Relaxed surfaces of PtAl2 (Fm-3m)

Miller indices refer to the conventional cell with roughly a = 5.9 Å. A slab's termination, or an adsorbate's site, needn't be the most stable one. Unless it was free, the lattice is the bulk crystal's, which may come from another functional.

A (111) slab with O added as an adsorbate (Al18OPt9), relaxed in RPBE with the first 15 atoms held:
28
Lattice="0 7.3244 0 -6.3432 3.6622 0 0 0 22.8519" pbc="T T F"
Al -2.114 1.221 6.122
Al -4.229 4.883 6.122
Al 0 4.883 6.122
Pt 0 0 6.759
Pt -2.114 3.662 6.759
Pt -4.229 7.324 6.759
Al -4.229 2.441 7.589
Al 0 2.441 7.589
Al -2.114 6.104 7.589
Al 0 0 9.31
Al -2.114 3.662 9.31
Al -4.229 7.324 9.31
Pt -4.229 2.441 10.176
Pt 0 2.441 10.176
Pt -2.114 6.104 10.176
Al -2.105 1.218 10.993
Al -0.029 4.873 10.996
Al -4.215 4.883 11.144
Al -4.285 9.71 12.642
Al -6.216 6.123 12.834
Al -2.208 6.161 12.834
Pt -2.098 1.331 13.49
Pt -0.048 4.903 13.478
Pt -4.167 4.807 13.801
Al -0.036 0.028 14.136
Al -4.219 7.376 14.557
Al -3.594 2.704 15.218
O -4.102 8.504 15.942

A (111) slab with O added as an adsorbate (Al18OPt9), relaxed in RPBE with the first 15 atoms held:
28
Lattice="0 7.3244 0 -6.3432 3.6622 0 0 0 22.8519" pbc="T T F"
Al -2.114 1.221 6.122
Al -4.229 4.883 6.122
Al 0 4.883 6.122
Pt 0 0 6.759
Pt -2.114 3.662 6.759
Pt -4.229 7.324 6.759
Al -4.229 2.441 7.589
Al 0 2.441 7.589
Al -2.114 6.104 7.589
Al 0 0 9.31
Al -2.114 3.662 9.31
Al -4.229 7.324 9.31
Pt -4.229 2.441 10.176
Pt 0 2.441 10.176
Pt -2.114 6.104 10.176
Al -4.225 4.874 11.022
Al -6.334 8.546 11.022
Al -2.13 1.23 11.125
Al -4.186 2.417 12.764
Al -0.01 2.394 12.761
Al -2.078 6.136 12.761
Pt -4.225 4.863 13.548
Pt -6.324 8.552 13.548
Pt -2.14 1.235 13.695
Al -2.096 3.724 14.159
Al -4.273 7.277 14.159
Al -6.216 3.589 14.505
O -1.082 0.624 15.509
